Relaxed crystal structures

Rh2ZnTe (Fm-3m), relaxed in r2SCAN:
{"group": "Fm-3m", "cell": {"a": 6.293}, "sites": [["Zn", "4a", 0, 0, 0], ["Te", "4b", 0.5, 0.5, 0.5], ["Rh", "8c", 0.25, 0.25, 0.25]]}

Ru2ZnTe (Fm-3m), relaxed in r2SCAN:
{"group": "Fm-3m", "cell": {"a": 6.217}, "sites": [["Zn", "4a", 0, 0, 0], ["Te", "4b", 0.5, 0.5, 0.5], ["Ru", "8c", 0.25, 0.25, 0.25]]}

Zn8PtTe7 (F-43m), relaxed in r2SCAN:
{"group": "F-43m", "cell": {"a": 12.1}, "sites": [["Zn", "16e", 0.1196, 0.1196, 0.1196], ["Zn", "16e", 0.6253, 0.6253, 0.6253], ["Pt", "4a", 0, 0, 0], ["Te", "4b", 0.5, 0.5, 0.5], ["Te", "24g", 0.4999, 0.25, 0.25]]}

Pt8Zn6Te (P4/mmm), relaxed in r2SCAN:
{"group": "P4/mmm", "cell": {"a": 3.986, "c": 14.51}, "sites": [["Pt", "4i", 0, 0.5, 0.122], ["Pt", "4i", 0, 0.5, 0.3668], ["Zn", "1a", 0, 0, 0], ["Zn", "1c", 0.5, 0.5, 0], ["Zn", "2g", 0, 0, 0.2428], ["Zn", "2h", 0.5, 0.5, 0.2459], ["Te", "1b", 0, 0, 0.5]]}

Rh8Zn6Te (P4/mmm), relaxed in r2SCAN:
{"group": "P4/mmm", "cell": {"a": 4.216, "c": 12.041}, "sites": [["Rh", "4i", 0, 0.5, 0.1243], ["Rh", "4i", 0, 0.5, 0.3746], ["Zn", "1a", 0, 0, 0], ["Zn", "1c", 0.5, 0.5, 0], ["Zn", "2g", 0, 0, 0.242], ["Zn", "2h", 0.5, 0.5, 0.2511], ["Te", "1b", 0, 0, 0.5]]}

Rh6Pd2Zn6Te (P-4m2), relaxed in r2SCAN:
{"group": "P-4m2", "cell": {"a": 4.245, "c": 12.069}, "sites": [["Rh", "2g", 0, 0.5, 0.1236], ["Rh", "2g", 0, 0.5, 0.8775], ["Rh", "2g", 0, 0.5, 0.3743], ["Pd", "2g", 0, 0.5, 0.6302], ["Zn", "1a", 0, 0, 0], ["Zn", "1b", 0.5, 0.5, 0], ["Zn", "2e", 0, 0, 0.2384], ["Zn", "2f", 0.5, 0.5, 0.246], ["Te", "1d", 0, 0, 0.5]]}

Rh6Au2Zn6Te (P-4m2), relaxed in r2SCAN:
{"group": "P-4m2", "cell": {"a": 4.166, "c": 13.094}, "sites": [["Rh", "2g", 0, 0.5, 0.1174], ["Rh", "2g", 0, 0.5, 0.8847], ["Rh", "2g", 0, 0.5, 0.36], ["Au", "2g", 0, 0.5, 0.6489], ["Zn", "1a", 0, 0, 0], ["Zn", "1b", 0.5, 0.5, 0], ["Zn", "2e", 0, 0, 0.2286], ["Zn", "2f", 0.5, 0.5, 0.2318], ["Te", "1d", 0, 0, 0.5]]}

Ni8Zn6Te (P4/mmm), relaxed in r2SCAN:
{"group": "P4/mmm", "cell": {"a": 3.713, "c": 13.565}, "sites": [["Ni", "4i", 0, 0.5, 0.1227], ["Ni", "4i", 0, 0.5, 0.371], ["Zn", "1a", 0, 0, 0], ["Zn", "1c", 0.5, 0.5, 0], ["Zn", "2g", 0, 0, 0.2437], ["Zn", "2h", 0.5, 0.5, 0.2474], ["Te", "1b", 0, 0, 0.5]]}

Rh4Pd4Zn6Te (P4mm), relaxed in r2SCAN:
{"group": "P4mm", "cell": {"a": 4.238, "c": 12.288}, "sites": [["Te", "1a", 0, 0, 0], ["Rh", "2c", 0.5, 0, 0.1229], ["Zn", "1a", 0, 0, 0.2508], ["Zn", "1b", 0.5, 0.5, 0.2402], ["Pd", "2c", 0.5, 0, 0.3707], ["Zn", "1a", 0, 0, 0.4977], ["Zn", "1b", 0.5, 0.5, 0.4973], ["Rh", "2c", 0.5, 0, 0.6159], ["Zn", "1a", 0, 0, 0.7316], ["Zn", "1b", 0.5, 0.5, 0.7355], ["Pd", "2c", 0.5, 0, 0.8614]]}

Rh4Pd4Zn6Te (I4mm), relaxed in r2SCAN:
{"group": "I4mm", "cell": {"a": 4.27, "c": 24.168}, "sites": [["Te", "2a", 0, 0, 0], ["Rh", "4b", 0, 0.5, 0.0603], ["Pd", "4b", 0, 0.5, 0.1851], ["Rh", "4b", 0, 0.5, 0.3087], ["Pd", "4b", 0, 0.5, 0.4324], ["Zn", "2a", 0, 0, 0.1254], ["Zn", "2a", 0, 0, 0.2495], ["Zn", "2a", 0, 0, 0.3688], ["Zn", "2a", 0, 0, 0.6194], ["Zn", "2a", 0, 0, 0.7487], ["Zn", "2a", 0, 0, 0.8664]]}

Rh2Pd6Zn6Te (P4mm), relaxed in r2SCAN:
{"group": "P4mm", "cell": {"a": 4.081, "c": 13.469}, "sites": [["Te", "1a", 0, 0, 0], ["Rh", "2c", 0.5, 0, 0.12], ["Zn", "1a", 0, 0, 0.2433], ["Zn", "1b", 0.5, 0.5, 0.2348], ["Pd", "2c", 0.5, 0, 0.3633], ["Zn", "1a", 0, 0, 0.4868], ["Zn", "1b", 0.5, 0.5, 0.4857], ["Pd", "2c", 0.5, 0, 0.6107], ["Zn", "1a", 0, 0, 0.7332], ["Zn", "1b", 0.5, 0.5, 0.7362], ["Pd", "2c", 0.5, 0, 0.8577]]}

Rh3Pd5Zn6Te (Pmm2), relaxed in r2SCAN:
{"group": "Pmm2", "cell": {"a": 4.165, "b": 4.169, "c": 12.834}, "sites": [["Te", "1a", 0, 0, 0], ["Rh", "1c", 0.5, 0, 0.1233], ["Rh", "1b", 0, 0.5, 0.1233], ["Zn", "1a", 0, 0, 0.2476], ["Zn", "1d", 0.5, 0.5, 0.2386], ["Pd", "1c", 0.5, 0, 0.3692], ["Pd", "1b", 0, 0.5, 0.3678], ["Zn", "1a", 0, 0, 0.4924], ["Zn", "1d", 0.5, 0.5, 0.4918], ["Rh", "1c", 0.5, 0, 0.6117], ["Pd", "1b", 0, 0.5, 0.6119], ["Zn", "1a", 0, 0, 0.7303], ["Zn", "1d", 0.5, 0.5, 0.7334], ["Pd", "1c", 0.5, 0, 0.8548], ["Pd", "1b", 0, 0.5, 0.8573]]}

Rh4Pd4Zn6Te (P4mm), relaxed in r2SCAN:
{"group": "P4mm", "cell": {"a": 4.232, "c": 24.555}, "sites": [["Te", "1a", 0, 0, 0], ["Rh", "2c", 0.5, 0, 0.0622], ["Zn", "1a", 0, 0, 0.126], ["Zn", "1b", 0.5, 0.5, 0.1209], ["Pd", "2c", 0.5, 0, 0.1876], ["Zn", "1a", 0, 0, 0.2499], ["Zn", "1b", 0.5, 0.5, 0.2498], ["Pd", "2c", 0.5, 0, 0.3122], ["Zn", "1a", 0, 0, 0.3732], ["Zn", "1b", 0.5, 0.5, 0.3782], ["Rh", "2c", 0.5, 0, 0.4363], ["Te", "1a", 0, 0, 0.4985], ["Rh", "2c", 0.5, 0, 0.5602], ["Zn", "1a", 0, 0, 0.6238], ["Zn", "1b", 0.5, 0.5, 0.6186], ["Pd", "2c", 0.5, 0, 0.6838], ["Zn", "1a", 0, 0, 0.7474], ["Zn", "1b", 0.5, 0.5, 0.7472], ["Rh", "2c", 0.5, 0, 0.8066], ["Zn", "1a", 0, 0, 0.8648], ["Zn", "1b", 0.5, 0.5, 0.8666], ["Pd", "2c", 0.5, 0, 0.9296]]}

Rh7PdZn6Te (P4mm), relaxed in r2SCAN:
{"group": "P4mm", "cell": {"a": 4.233, "c": 24.118}, "sites": [["Te", "1a", 0, 0, 0], ["Rh", "2c", 0.5, 0, 0.0598], ["Zn", "1a", 0, 0, 0.1273], ["Zn", "1b", 0.5, 0.5, 0.1221], ["Rh", "2c", 0.5, 0, 0.1851], ["Zn", "1a", 0, 0, 0.2471], ["Zn", "1b", 0.5, 0.5, 0.2471], ["Rh", "2c", 0.5, 0, 0.3089], ["Zn", "1a", 0, 0, 0.3671], ["Zn", "1b", 0.5, 0.5, 0.3718], ["Rh", "2c", 0.5, 0, 0.4333], ["Te", "1a", 0, 0, 0.4956], ["Rh", "2c", 0.5, 0, 0.5578], ["Zn", "1a", 0, 0, 0.6238], ["Zn", "1b", 0.5, 0.5, 0.6193], ["Rh", "2c", 0.5, 0, 0.682], ["Zn", "1a", 0, 0, 0.7438], ["Zn", "1b", 0.5, 0.5, 0.7435], ["Rh", "2c", 0.5, 0, 0.8062], ["Zn", "1a", 0, 0, 0.8641], ["Zn", "1b", 0.5, 0.5, 0.8663], ["Pd", "2c", 0.5, 0, 0.9311]]}

Rh7PdZn6Te (Pmm2), relaxed in r2SCAN:
{"group": "Pmm2", "cell": {"a": 4.227, "b": 4.219, "c": 12.06}, "sites": [["Te", "1a", 0, 0, 0], ["Rh", "1c", 0.5, 0, 0.1248], ["Rh", "1b", 0, 0.5, 0.1256], ["Zn", "1a", 0, 0, 0.2571], ["Zn", "1d", 0.5, 0.5, 0.2474], ["Pd", "1c", 0.5, 0, 0.3763], ["Rh", "1b", 0, 0.5, 0.376], ["Zn", "1a", 0, 0, 0.5028], ["Zn", "1d", 0.5, 0.5, 0.5029], ["Rh", "1c", 0.5, 0, 0.6261], ["Rh", "1b", 0, 0.5, 0.6256], ["Zn", "1a", 0, 0, 0.7429], ["Zn", "1d", 0.5, 0.5, 0.7519], ["Rh", "1c", 0.5, 0, 0.8754], ["Rh", "1b", 0, 0.5, 0.8754]]}

Rh7PdZn6Te (P3m1), relaxed in r2SCAN:
{"group": "P3m1", "cell": {"a": 4.266, "c": 13.343}, "sites": [["Rh", "1a", 0, 0, 0], ["Zn", "1b", "1/3", "2/3", 0.064], ["Rh", "1c", "2/3", "1/3", 0.1176], ["Zn", "1a", 0, 0, 0.1881], ["Rh", "1b", "1/3", "2/3", 0.2544], ["Zn", "1c", "2/3", "1/3", 0.3114], ["Pd", "1a", 0, 0, 0.3809], ["Zn", "1b", "1/3", "2/3", 0.4483], ["Rh", "1c", "2/3", "1/3", 0.5066], ["Zn", "1a", 0, 0, 0.5752], ["Rh", "1b", "1/3", "2/3", 0.646], ["Zn", "1c", "2/3", "1/3", 0.6934], ["Rh", "1a", 0, 0, 0.771], ["Te", "1b", "1/3", "2/3", 0.847], ["Rh", "1c", "2/3", "1/3", 0.8959]]}
